Relaxed structures from a DFT study of the hcp Ru(0001) / 7 F atoms per nm² / hcp Ru(0001) junction

They can include metastable forms and reference structures, such as a clean host or a free molecule. Learned potentials proposed many of the starting structures, and made any amorphous part.

The stack (F4Ru87), relaxed in r2SCAN under constraints:
91
Lattice="8.1131 0 0 -4.0565 7.0261 0 0 0 33" pbc="T T F"
Ru 0 1.561 6.5
Ru 2.704 1.561 6.5
Ru 5.409 1.561 6.5
Ru -1.352 3.903 6.5
Ru 1.352 3.903 6.5
Ru 4.057 3.903 6.5
Ru -2.704 6.245 6.5
Ru 0 6.245 6.5
Ru 2.704 6.245 6.5
Ru 0 0 8.631
Ru 2.704 0 8.631
Ru 5.409 0 8.631
Ru -1.352 2.342 8.631
Ru 1.352 2.342 8.631
Ru 4.057 2.342 8.631
Ru -2.704 4.684 8.631
Ru 0 4.684 8.631
Ru 2.704 4.684 8.631
Ru -1.352 3.906 10.734
Ru 1.353 3.891 10.745
Ru 4.056 3.891 10.745
Ru 0.001 1.567 10.768
Ru 2.704 1.556 10.77
Ru 5.408 1.567 10.768
Ru -2.704 6.245 10.764
Ru 0 6.245 10.764
Ru 2.704 6.257 10.765
Ru -2.692 4.671 12.845
Ru -0.013 4.671 12.845
Ru 2.704 4.698 12.821
Ru -4.043 7.014 12.828
Ru 1.338 7.014 12.828
Ru 1.35 2.339 12.87
Ru 4.058 2.339 12.87
Ru -1.352 2.363 12.878
Ru -1.352 6.97 12.85
F 2.704 5.433 14.799
F -1.352 6.547 15.02
F -3.697 6.776 15.033
F 0.992 6.777 15.033
Ru 2.704 1.706 15.069
Ru -0.027 1.761 15.067
Ru 5.435 1.761 15.067
Ru 1.333 3.823 15.077
Ru 4.076 3.824 15.077
Ru -1.352 3.961 15.06
Ru 1.346 2.339 17.236
Ru 4.062 2.339 17.236
Ru -1.352 2.363 17.23
Ru -0.001 4.682 17.246
Ru 5.409 4.682 17.246
Ru -1.352 6.976 17.232
Ru 1.35 6.993 17.233
Ru 4.059 6.993 17.233
Ru 2.704 4.663 17.271
Ru 2.704 1.547 19.317
Ru -0.002 1.552 19.32
Ru 5.41 1.552 19.32
Ru 1.353 3.894 19.349
Ru 4.055 3.894 19.349
Ru -2.705 6.246 19.312
Ru 0 6.246 19.312
Ru 2.704 6.255 19.303
Ru -1.353 3.902 19.353
Ru 1.353 2.333 21.482
Ru 4.055 2.333 21.482
Ru 6.76 2.333 21.479
Ru 0.001 4.683 21.468
Ru 2.704 4.685 21.471
Ru 5.407 4.683 21.468
Ru -1.353 7.02 21.483
Ru 1.353 7.019 21.481
Ru 4.055 7.019 21.481
Ru -0.001 1.559 23.601
Ru 2.704 1.559 23.601
Ru 5.408 1.559 23.601
Ru -1.353 3.901 23.601
Ru 1.352 3.901 23.601
Ru 4.056 3.901 23.601
Ru -2.705 6.243 23.601
Ru -0.001 6.243 23.601
Ru 2.704 6.243 23.601
Ru 1.352 2.339 25.732
Ru 4.056 2.339 25.732
Ru 6.76 2.339 25.732
Ru -0.001 4.681 25.732
Ru 2.704 4.681 25.732
Ru 5.408 4.681 25.732
Ru -1.353 7.024 25.732
Ru 1.352 7.024 25.732
Ru 4.056 7.024 25.732

The stack (F4Ru87), relaxed in r2SCAN under constraints:
91
Lattice="8.1131 0 0 -4.0565 7.0261 0 0 0 33" pbc="T T F"
Ru 0 1.561 6.5
Ru 2.704 1.561 6.5
Ru 5.409 1.561 6.5
Ru -1.352 3.903 6.5
Ru 1.352 3.903 6.5
Ru 4.057 3.903 6.5
Ru -2.704 6.245 6.5
Ru 0 6.245 6.5
Ru 2.704 6.245 6.5
Ru 0 0 8.631
Ru 2.704 0 8.631
Ru 5.409 0 8.631
Ru -1.352 2.342 8.631
Ru 1.352 2.342 8.631
Ru 4.057 2.342 8.631
Ru -2.704 4.684 8.631
Ru 0 4.684 8.631
Ru 2.704 4.684 8.631
Ru 1.356 3.9 10.749
Ru 0.004 1.557 10.751
Ru 2.704 1.559 10.764
Ru 5.415 1.557 10.753
Ru -1.345 3.899 10.751
Ru 4.057 3.904 10.764
Ru -2.707 6.246 10.761
Ru 0.006 6.24 10.751
Ru 2.709 6.242 10.751
Ru 8.103 0.006 12.928
Ru -1.347 2.338 12.913
Ru 1.35 2.343 12.92
Ru 4.055 2.342 12.88
Ru -2.699 4.683 12.885
Ru 0.01 4.679 12.916
Ru 2.703 4.686 12.92
Ru -1.348 7.021 12.884
Ru 1.359 7.024 12.913
Ru 0.029 1.547 15
Ru 2.704 1.561 14.988
Ru 5.391 1.57 15.001
Ru -1.352 3.896 14.996
Ru 1.393 3.879 15
Ru 4.055 3.901 14.988
Ru -2.69 6.235 14.965
Ru 0.005 6.248 14.996
Ru 2.73 6.226 15
Ru 5.246 0.126 17.165
F 0.392 1.748 17.199
Ru 4.003 2.374 17.173
Ru 6.571 2.421 17.164
F 1.759 3.666 17.212
Ru -2.648 4.63 17.156
Ru -0.129 4.76 17.163
F 2.736 5.811 17.203
Ru -1.276 7.005 17.156
F -3.356 6.621 17.429
Ru 0.017 1.567 19.407
Ru 2.718 1.565 19.386
Ru 5.39 1.572 19.354
Ru -1.352 3.901 19.362
Ru 1.399 3.876 19.386
Ru 4.059 3.887 19.387
Ru 0.003 6.245 19.361
Ru 2.707 6.229 19.407
Ru -2.718 6.252 19.412
Ru 5.401 0.004 21.464
Ru 8.1 0.007 21.469
Ru 1.351 2.344 21.47
Ru 4.052 2.345 21.499
Ru 6.754 2.347 21.464
Ru -2.696 4.681 21.489
Ru 0.002 4.684 21.461
Ru 2.702 4.686 21.471
Ru -1.344 7.022 21.488
Ru -0.001 1.56 23.602
Ru 2.704 1.56 23.602
Ru 5.408 1.56 23.602
Ru -1.353 3.902 23.602
Ru 1.351 3.902 23.602
Ru 4.056 3.902 23.602
Ru -2.705 6.245 23.602
Ru -0.001 6.245 23.602
Ru 2.704 6.245 23.602
Ru 1.351 2.341 25.733
Ru 4.056 2.341 25.733
Ru 6.76 2.341 25.733
Ru -0.001 4.683 25.733
Ru 2.704 4.683 25.733
Ru 5.408 4.683 25.733
Ru -1.353 7.025 25.733
Ru 1.351 7.025 25.733
Ru 4.056 7.025 25.733

The stack (F4Ru87), relaxed in r2SCAN under constraints:
91
Lattice="8.1131 0 0 -4.0565 7.0261 0 0 0 33" pbc="T T F"
Ru 0 1.561 6.5
Ru 2.704 1.561 6.5
Ru 5.409 1.561 6.5
Ru -1.352 3.903 6.5
Ru 1.352 3.903 6.5
Ru 4.057 3.903 6.5
Ru -2.704 6.245 6.5
Ru 0 6.245 6.5
Ru 2.704 6.245 6.5
Ru 0 0 8.631
Ru 2.704 0 8.631
Ru 5.409 0 8.631
Ru -1.352 2.342 8.631
Ru 1.352 2.342 8.631
Ru 4.057 2.342 8.631
Ru -2.704 4.684 8.631
Ru 0 4.684 8.631
Ru 2.704 4.684 8.631
Ru 2.706 1.554 10.732
Ru 5.407 1.554 10.732
Ru 0 1.547 10.759
Ru -1.352 3.912 10.758
Ru 1.352 3.912 10.758
Ru 4.056 3.918 10.759
Ru -2.707 6.243 10.775
Ru 0 6.245 10.77
Ru 2.706 6.243 10.775
Ru -1.334 2.329 12.822
Ru 1.333 2.329 12.822
Ru 4.056 2.325 12.81
Ru 0 4.651 12.832
Ru 2.708 0.008 12.882
Ru 5.405 0.008 12.882
Ru -2.684 4.65 12.861
Ru 2.683 4.649 12.861
Ru 4.056 7.016 12.884
F 2.286 3.647 14.732
F 5.828 3.645 14.731
F 0 4.286 14.989
Ru 0 1.573 15.065
Ru 2.7 1.597 15.05
Ru 5.412 1.596 15.051
Ru -0.001 6.449 15.08
Ru -2.671 6.462 15.068
Ru 2.671 6.461 15.068
F 4.058 4.806 15.443
Ru -0.001 0.086 17.243
Ru 2.706 0.091 17.226
Ru 5.405 0.091 17.226
Ru -1.344 2.402 17.245
Ru 1.343 2.402 17.245
Ru -0.001 4.717 17.219
Ru 4.056 2.404 17.265
Ru -2.685 4.726 17.258
Ru 2.684 4.726 17.258
Ru -1.347 3.977 19.306
Ru 1.346 3.977 19.306
Ru -2.7 6.301 19.324
Ru -0.001 6.302 19.32
Ru 2.698 6.301 19.324
Ru -0.001 1.622 19.353
Ru 2.704 1.626 19.354
Ru 5.408 1.626 19.354
Ru 4.056 3.964 19.353
Ru -0.001 0.058 21.484
Ru 2.702 0.055 21.483
Ru 5.409 0.055 21.483
Ru -1.352 2.405 21.474
Ru 1.35 2.405 21.474
Ru 4.056 2.402 21.477
Ru -2.703 4.744 21.49
Ru -0.001 4.742 21.483
Ru 2.702 4.744 21.49
Ru -0.001 1.621 23.606
Ru 2.703 1.621 23.606
Ru 5.408 1.621 23.606
Ru -1.353 3.963 23.606
Ru 1.351 3.963 23.606
Ru 4.056 3.963 23.606
Ru -2.705 6.305 23.606
Ru -0.001 6.305 23.606
Ru 2.703 6.305 23.606
Ru -0.001 0.06 25.737
Ru 2.703 0.06 25.737
Ru 5.408 0.06 25.737
Ru -1.353 2.402 25.737
Ru 1.351 2.402 25.737
Ru 4.056 2.402 25.737
Ru -2.705 4.744 25.737
Ru -0.001 4.744 25.737
Ru 2.703 4.744 25.737

The stack (F4Ru87), relaxed in r2SCAN under constraints:
91
Lattice="8.1131 0 0 -4.0565 7.0261 0 0 0 33" pbc="T T F"
Ru 0 1.561 6.5
Ru 2.704 1.561 6.5
Ru 5.409 1.561 6.5
Ru -1.352 3.903 6.5
Ru 1.352 3.903 6.5
Ru 4.057 3.903 6.5
Ru -2.704 6.245 6.5
Ru 0 6.245 6.5
Ru 2.704 6.245 6.5
Ru 0 0 8.631
Ru 2.704 0 8.631
Ru 5.409 0 8.631
Ru -1.352 2.342 8.631
Ru 1.352 2.342 8.631
Ru 4.057 2.342 8.631
Ru -2.704 4.684 8.631
Ru 0 4.684 8.631
Ru 2.704 4.684 8.631
Ru 1.349 3.901 10.75
Ru 2.704 6.246 10.75
Ru -0.002 1.56 10.755
Ru 2.704 1.562 10.761
Ru 5.413 1.558 10.757
Ru -1.348 3.901 10.757
Ru 4.059 3.9 10.762
Ru -2.706 6.245 10.761
Ru -0.001 6.245 10.751
Ru 2.703 -0.001 12.888
Ru 5.409 0.001 12.913
Ru 8.096 0.016 12.914
Ru -1.343 2.337 12.93
Ru 1.329 2.347 12.913
Ru 4.061 2.337 12.899
Ru -2.699 4.681 12.899
Ru 0 4.683 12.913
Ru 2.698 4.687 12.882
Ru 4.048 3.905 14.949
Ru 0.006 1.557 15.021
Ru 2.685 1.57 14.952
Ru 1.361 3.894 14.97
Ru 2.716 6.24 14.968
Ru -2.724 6.253 14.953
Ru -0.048 6.273 15.027
Ru 5.404 1.563 15.053
Ru -1.356 3.906 15.053
F 1.909 5.148 16.757
Ru 2.653 0.027 17.131
Ru 4.072 2.345 17.125
Ru 5.413 4.665 17.125
Ru 5.143 0.133 17.28
Ru 6.595 2.434 17.267
Ru -0.25 4.843 17.279
F 0.797 1.103 17.382
F 2.204 3.087 17.539
F 3.841 5.918 17.541
Ru 3.766 0.953 19.41
Ru 5.107 3.293 19.407
Ru -1.649 5.626 19.41
Ru 1.006 0.978 19.512
Ru 6.467 0.95 19.491
Ru -0.296 3.29 19.491
Ru 1.052 5.635 19.509
Ru 2.369 3.3 19.559
Ru 3.733 5.662 19.558
Ru 2.402 0.17 21.551
Ru 5.09 0.18 21.577
Ru 7.807 0.178 21.577
Ru 1.041 2.512 21.577
Ru 3.76 2.508 21.565
Ru 6.443 2.521 21.571
Ru -0.319 4.864 21.577
Ru 2.396 4.858 21.586
Ru 5.112 4.85 21.565
Ru 1.041 0.959 23.697
Ru 3.745 0.959 23.697
Ru 6.45 0.959 23.697
Ru -0.311 3.301 23.697
Ru 2.393 3.301 23.697
Ru 5.097 3.301 23.697
Ru -1.663 5.643 23.697
Ru 1.041 5.643 23.697
Ru 3.745 5.643 23.697
Ru 2.393 0.178 25.828
Ru 5.097 0.178 25.828
Ru 7.802 0.178 25.828
Ru 1.041 2.52 25.828
Ru 3.745 2.52 25.828
Ru 6.45 2.52 25.828
Ru -0.311 4.862 25.828
Ru 2.393 4.862 25.828
Ru 5.097 4.862 25.828

The stack (F4Ru88), relaxed in r2SCAN under constraints:
92
Lattice="8.1131 0 0 -4.0565 7.0261 0 0 0 33" pbc="T T F"
Ru 0 1.561 6.5
Ru 2.704 1.561 6.5
Ru 5.409 1.561 6.5
Ru -1.352 3.903 6.5
Ru 1.352 3.903 6.5
Ru 4.057 3.903 6.5
Ru -2.704 6.245 6.5
Ru 0 6.245 6.5
Ru 2.704 6.245 6.5
Ru 0 0 8.631
Ru 2.704 0 8.631
Ru 5.409 0 8.631
Ru -1.352 2.342 8.631
Ru 1.352 2.342 8.631
Ru 4.057 2.342 8.631
Ru -2.704 4.684 8.631
Ru 0 4.684 8.631
Ru 2.704 4.684 8.631
Ru 0 1.566 10.737
Ru 1.351 3.905 10.748
Ru -2.7 6.242 10.739
Ru 0.001 6.243 10.748
Ru 2.7 1.557 10.759
Ru 5.402 1.556 10.772
Ru -1.356 3.9 10.759
Ru 4.049 3.899 10.772
Ru 2.71 6.248 10.764
Ru 0.026 0.016 12.843
Ru 5.41 0.011 12.87
Ru 1.341 2.343 12.881
Ru 4.041 2.334 12.894
Ru 6.755 2.333 12.897
Ru -0.011 4.678 12.91
Ru 2.714 4.68 12.871
Ru 5.398 4.682 12.896
Ru -1.357 7.016 12.882
F 2.065 5.873 14.708
Ru 0.068 1.628 14.959
Ru 5.288 1.62 15.028
Ru 4.048 3.77 15.028
Ru -2.611 6.268 14.96
Ru 2.662 1.537 15.067
Ru 1.296 3.813 15.059
Ru -1.389 3.879 15.062
Ru -0.106 6.24 15.058
F 6.822 0.524 16.162
F 3.864 5.65 16.165
Ru 3.963 2.295 17.265
Ru 1.278 2.361 17.269
Ru 6.639 2.404 17.299
Ru -0.088 4.637 17.261
Ru 5.399 4.554 17.3
Ru -1.377 6.96 17.269
Ru 2.506 4.546 17.368
Ru 1.128 6.932 17.367
F 0.509 0.301 17.618
Ru 2.584 1.496 19.417
Ru 5.289 1.492 19.432
Ru -1.467 3.84 19.434
Ru 1.232 3.831 19.447
Ru 3.932 3.841 19.431
Ru -0.126 6.184 19.446
Ru -0.14 1.494 19.457
Ru -2.836 6.163 19.458
Ru 2.548 6.158 19.485
Ru 1.223 2.269 21.579
Ru 3.93 2.274 21.568
Ru 6.638 2.275 21.555
Ru -0.126 4.617 21.568
Ru 2.574 4.608 21.59
Ru 5.285 4.618 21.556
Ru -1.484 6.957 21.579
Ru 1.217 6.958 21.588
Ru 3.92 6.952 21.563
Ru -0.131 1.49 23.696
Ru 2.574 1.49 23.696
Ru 5.278 1.49 23.696
Ru -1.483 3.832 23.696
Ru 1.222 3.832 23.696
Ru 3.926 3.832 23.696
Ru -2.835 6.174 23.696
Ru -0.131 6.174 23.696
Ru 2.574 6.174 23.696
Ru 1.222 2.271 25.827
Ru 3.926 2.271 25.827
Ru 6.63 2.271 25.827
Ru -0.131 4.613 25.827
Ru 2.574 4.613 25.827
Ru 5.278 4.613 25.827
Ru -1.483 6.955 25.827
Ru 1.222 6.955 25.827
Ru 3.926 6.955 25.827

The stack (F4Ru87), relaxed in r2SCAN under constraints:
91
Lattice="8.1131 0 0 -4.0565 7.0261 0 0 0 33" pbc="T T F"
Ru 0 1.561 6.5
Ru 2.704 1.561 6.5
Ru 5.409 1.561 6.5
Ru -1.352 3.903 6.5
Ru 1.352 3.903 6.5
Ru 4.057 3.903 6.5
Ru -2.704 6.245 6.5
Ru 0 6.245 6.5
Ru 2.704 6.245 6.5
Ru 0 0 8.631
Ru 2.704 0 8.631
Ru 5.409 0 8.631
Ru -1.352 2.342 8.631
Ru 1.352 2.342 8.631
Ru 4.057 2.342 8.631
Ru -2.704 4.684 8.631
Ru 0 4.684 8.631
Ru 2.704 4.684 8.631
Ru 5.407 1.559 10.749
Ru 4.055 3.902 10.746
Ru 2.702 6.244 10.749
Ru -0.004 1.558 10.753
Ru 2.708 1.561 10.761
Ru -1.357 3.901 10.751
Ru 1.355 3.906 10.761
Ru -2.707 6.241 10.751
Ru 0.006 6.248 10.76
Ru 2.707 0 12.883
Ru 5.425 0.01 12.937
Ru 8.109 0 12.913
Ru 1.362 2.348 12.88
Ru 4.063 2.346 12.924
Ru 6.758 2.339 12.912
Ru 0.002 4.687 12.884
Ru 2.711 4.689 12.924
Ru 5.4 4.679 12.918
Ru 5.389 1.55 15.023
Ru 0.032 1.579 14.994
Ru 2.715 1.565 14.994
Ru -1.345 3.902 14.983
Ru 1.362 3.909 14.994
Ru 4.022 3.883 15.019
Ru -0.007 6.24 14.972
Ru 2.685 6.234 15.023
Ru -2.701 6.251 14.984
Ru 0.151 0.114 17.11
Ru -1.178 2.416 17.109
Ru -0.067 4.63 17.134
Ru -2.591 4.75 17.121
Ru -1.433 6.995 17.134
Ru 1.394 2.368 17.154
F 5.019 1.738 17.282
F 3.642 3.66 17.264
F 2.666 5.815 17.284
F 0.63 6.608 17.52
Ru -0.064 1.522 19.356
Ru 2.59 1.512 19.411
Ru 1.253 3.825 19.411
Ru -1.419 3.857 19.375
Ru 3.972 3.854 19.446
Ru -2.777 6.206 19.374
Ru 5.321 1.543 19.469
Ru -0.07 6.202 19.473
Ru 2.646 6.178 19.469
Ru 1.291 0.743 21.534
Ru 3.984 0.744 21.537
Ru 6.702 0.745 21.5
Ru -0.059 3.083 21.534
Ru 2.635 3.079 21.539
Ru 5.345 3.086 21.496
Ru -1.42 5.422 21.533
Ru 1.287 5.415 21.536
Ru 3.996 5.424 21.497
Ru -0.067 1.522 23.643
Ru 2.637 1.522 23.643
Ru 5.342 1.522 23.643
Ru -1.419 3.864 23.643
Ru 1.285 3.864 23.643
Ru 3.989 3.864 23.643
Ru -2.771 6.206 23.643
Ru -0.067 6.206 23.643
Ru 2.637 6.206 23.643
Ru 1.285 0.741 25.774
Ru 3.989 0.741 25.774
Ru 6.694 0.741 25.774
Ru -0.067 3.083 25.774
Ru 2.637 3.083 25.774
Ru 5.342 3.083 25.774
Ru -1.419 5.425 25.774
Ru 1.285 5.425 25.774
Ru 3.989 5.425 25.774

The stack (F4Ru89), relaxed in r2SCAN under constraints:
93
Lattice="8.1131 0 0 -4.0565 7.0261 0 0 0 33" pbc="T T F"
Ru 0 1.561 6.5
Ru 2.704 1.561 6.5
Ru 5.409 1.561 6.5
Ru -1.352 3.903 6.5
Ru 1.352 3.903 6.5
Ru 4.057 3.903 6.5
Ru -2.704 6.245 6.5
Ru 0 6.245 6.5
Ru 2.704 6.245 6.5
Ru 0 0 8.631
Ru 2.704 0 8.631
Ru 5.409 0 8.631
Ru -1.352 2.342 8.631
Ru 1.352 2.342 8.631
Ru 4.057 2.342 8.631
Ru -2.704 4.684 8.631
Ru 0 4.684 8.631
Ru 2.704 4.684 8.631
Ru 2.7 1.569 10.743
Ru 5.414 1.569 10.743
Ru -1.357 3.895 10.743
Ru 1.357 3.895 10.743
Ru -2.714 6.245 10.743
Ru 0 6.244 10.747
Ru 2.714 6.245 10.743
Ru 0 1.561 10.753
Ru 4.057 3.903 10.81
Ru 2.591 0.065 12.826
Ru 5.522 0.065 12.826
Ru 0 4.553 12.826
Ru 4.057 2.334 12.925
Ru 1.372 2.353 12.909
Ru 6.741 2.353 12.909
Ru -2.697 4.688 12.923
Ru 2.697 4.688 12.923
Ru 4.057 7.004 12.91
F 0 6.245 13.956
Ru 2.535 1.65 15.054
Ru 5.578 1.65 15.054
Ru -1.346 3.711 15.055
Ru 1.346 3.711 15.055
Ru -2.867 6.344 15.054
Ru 2.867 6.344 15.054
Ru 0 1.56 15.231
Ru 4.057 3.9 15.216
F 4.057 0.499 15.753
F -1.107 5.605 15.754
F 1.108 5.605 15.754
Ru 1.348 0.781 17.425
Ru 6.765 0.781 17.425
Ru 0 3.115 17.424
Ru 2.697 3.117 17.393
Ru 5.416 3.117 17.393
Ru 4.057 5.472 17.394
Ru 4.057 0.768 17.744
Ru -1.34 5.47 17.744
Ru 1.341 5.47 17.744
Ru 0 1.56 19.575
Ru 2.674 1.59 19.638
Ru 5.439 1.59 19.638
Ru -1.362 3.862 19.638
Ru 1.363 3.862 19.638
Ru 4.057 3.902 19.592
Ru -2.744 6.255 19.638
Ru 2.745 6.255 19.638
Ru 0 6.245 19.729
Ru 1.346 0.783 21.773
Ru 4.057 0.793 21.787
Ru 6.767 0.783 21.773
Ru 0 3.114 21.772
Ru 2.706 3.122 21.772
Ru 5.407 3.122 21.772
Ru -1.364 5.456 21.787
Ru 1.365 5.456 21.787
Ru 4.057 5.461 21.772
Ru 0 1.56 23.905
Ru 2.704 1.56 23.905
Ru 5.409 1.56 23.905
Ru -1.352 3.902 23.905
Ru 1.352 3.902 23.905
Ru 4.057 3.902 23.905
Ru -2.704 6.244 23.905
Ru 0 6.244 23.905
Ru 2.704 6.244 23.905
Ru 1.352 0.78 26.036
Ru 4.057 0.78 26.036
Ru 6.761 0.78 26.036
Ru 0 3.122 26.036
Ru 2.704 3.122 26.036
Ru 5.409 3.122 26.036
Ru -1.352 5.464 26.036
Ru 1.352 5.464 26.036
Ru 4.057 5.464 26.036

The stack (F4Ru88), relaxed in r2SCAN under constraints:
92
Lattice="8.1131 0 0 -4.0565 7.0261 0 0 0 33" pbc="T T F"
Ru 0 1.561 6.5
Ru 2.704 1.561 6.5
Ru 5.409 1.561 6.5
Ru -1.352 3.903 6.5
Ru 1.352 3.903 6.5
Ru 4.057 3.903 6.5
Ru -2.704 6.245 6.5
Ru 0 6.245 6.5
Ru 2.704 6.245 6.5
Ru 0 0 8.631
Ru 2.704 0 8.631
Ru 5.409 0 8.631
Ru -1.352 2.342 8.631
Ru 1.352 2.342 8.631
Ru 4.057 2.342 8.631
Ru -2.704 4.684 8.631
Ru 0 4.684 8.631
Ru 2.704 4.684 8.631
Ru 2.689 1.571 10.733
Ru 5.419 1.567 10.746
Ru 0.001 6.233 10.747
Ru -0.007 1.567 10.781
Ru -1.349 3.901 10.754
Ru 1.342 3.905 10.783
Ru 4.061 3.918 10.759
Ru -2.716 6.233 10.76
Ru 2.722 6.235 10.76
Ru 2.665 0 12.772
Ru 4.039 2.377 12.775
Ru 1.422 6.986 12.787
Ru 0.028 0.004 12.915
Ru -1.346 2.337 12.873
Ru 1.35 2.341 12.916
Ru -2.689 4.674 12.947
Ru 0.005 4.681 12.875
Ru 2.713 4.656 12.913
F 4.015 0.816 14.274
Ru 2.887 6.135 14.997
Ru 0.001 1.557 15.14
Ru -1.347 3.897 15.143
Ru 1.354 3.899 15.144
Ru 3.986 3.892 15.144
F -0.558 5.738 15.147
Ru -2.733 6.307 15.144
F 5.575 2.288 15.197
Ru 2.463 1.696 15.288
F 5.354 0.019 15.65
Ru 8.013 0.032 17.338
Ru 5.345 4.72 17.296
Ru 2.621 4.75 17.336
Ru 2.599 0.078 17.422
Ru 1.229 2.41 17.363
Ru 3.931 2.388 17.423
Ru 6.652 2.367 17.407
Ru -0.078 4.755 17.41
Ru 5.297 0.057 17.598
Ru -0.115 1.615 19.475
Ru 2.583 1.626 19.502
Ru 5.297 1.639 19.536
Ru -1.457 3.957 19.486
Ru 1.245 3.968 19.478
Ru 3.949 3.966 19.495
Ru -2.818 6.301 19.493
Ru -0.129 6.293 19.536
Ru 2.621 6.287 19.532
Ru 2.585 0.061 21.648
Ru 3.94 2.407 21.649
Ru 5.298 4.743 21.624
Ru 5.299 0.058 21.66
Ru 8.008 0.062 21.652
Ru 1.236 2.403 21.65
Ru 6.654 2.404 21.652
Ru -0.112 4.737 21.652
Ru 2.594 4.737 21.652
Ru -0.111 1.619 23.773
Ru 2.594 1.619 23.773
Ru 5.298 1.619 23.773
Ru -1.463 3.961 23.773
Ru 1.242 3.961 23.773
Ru 3.946 3.961 23.773
Ru -2.815 6.303 23.773
Ru -0.111 6.303 23.773
Ru 2.594 6.303 23.773
Ru 2.594 0.058 25.904
Ru 5.298 0.058 25.904
Ru 8.002 0.058 25.904
Ru 1.242 2.4 25.904
Ru 3.946 2.4 25.904
Ru 6.65 2.4 25.904
Ru -0.111 4.742 25.904
Ru 2.594 4.742 25.904
Ru 5.298 4.742 25.904

The stack (F4Ru88), relaxed in r2SCAN under constraints:
92
Lattice="8.1131 0 0 -4.0565 7.0261 0 0 0 33" pbc="T T F"
Ru 0 1.561 6.5
Ru 2.704 1.561 6.5
Ru 5.409 1.561 6.5
Ru -1.352 3.903 6.5
Ru 1.352 3.903 6.5
Ru 4.057 3.903 6.5
Ru -2.704 6.245 6.5
Ru 0 6.245 6.5
Ru 2.704 6.245 6.5
Ru 0 0 8.631
Ru 2.704 0 8.631
Ru 5.409 0 8.631
Ru -1.352 2.342 8.631
Ru 1.352 2.342 8.631
Ru 4.057 2.342 8.631
Ru -2.704 4.684 8.631
Ru 0 4.684 8.631
Ru 2.704 4.684 8.631
Ru 5.407 1.594 10.731
Ru -0.011 6.23 10.724
Ru 2.724 6.232 10.728
Ru -0.009 1.571 10.764
Ru 2.705 1.568 10.777
Ru -1.363 3.904 10.775
Ru 1.351 3.883 10.753
Ru 4.059 3.899 10.774
Ru -2.71 6.254 10.762
Ru 5.433 0.002 12.665
Ru 8.102 0.016 12.836
Ru 0.015 4.676 12.835
Ru 2.684 4.679 12.84
Ru -1.319 7.013 12.813
Ru 1.344 2.325 12.923
Ru 4.064 2.373 12.942
Ru 6.739 2.367 12.937
Ru -2.719 4.739 12.936
F 5.575 0.144 14.597
F -0.795 6.652 14.888
Ru 1.294 3.731 15.027
Ru 4.009 3.961 15.121
Ru -0.04 1.7 15.157
Ru 2.69 1.731 15.212
Ru -1.383 3.984 15.156
Ru -2.761 6.344 15.168
Ru 5.394 1.952 15.279
F 3.379 6.08 15.396
F 1.063 5.539 15.704
Ru 1.296 0.942 17.374
Ru -0.043 3.308 17.37
Ru 2.626 3.306 17.363
Ru 5.354 3.349 17.385
Ru 4.01 0.996 17.464
Ru 6.679 0.997 17.466
Ru -1.403 5.66 17.466
Ru 3.965 5.684 17.468
Ru 1.258 5.68 17.635
Ru -0.06 1.771 19.516
Ru 2.637 1.778 19.522
Ru 5.343 1.791 19.542
Ru -1.41 4.109 19.533
Ru 3.987 4.112 19.516
Ru -2.769 6.444 19.529
Ru 1.288 4.086 19.566
Ru -0.087 6.469 19.576
Ru 2.648 6.471 19.576
Ru 1.285 0.994 21.666
Ru 3.987 1.002 21.687
Ru 6.696 1.001 21.688
Ru -0.068 3.33 21.686
Ru 2.641 3.333 21.687
Ru 5.34 3.341 21.688
Ru -1.426 5.675 21.69
Ru 1.284 5.675 21.696
Ru 3.993 5.676 21.688
Ru -0.067 1.775 23.813
Ru 2.638 1.775 23.813
Ru 5.342 1.775 23.813
Ru -1.419 4.117 23.813
Ru 1.286 4.117 23.813
Ru 3.99 4.117 23.813
Ru -2.771 6.459 23.813
Ru -0.066 6.459 23.813
Ru 2.638 6.459 23.813
Ru 1.286 0.994 25.944
Ru 3.99 0.994 25.944
Ru 6.694 0.994 25.944
Ru -0.066 3.336 25.944
Ru 2.638 3.336 25.944
Ru 5.342 3.336 25.944
Ru -1.419 5.678 25.944
Ru 1.286 5.678 25.944
Ru 3.99 5.678 25.944
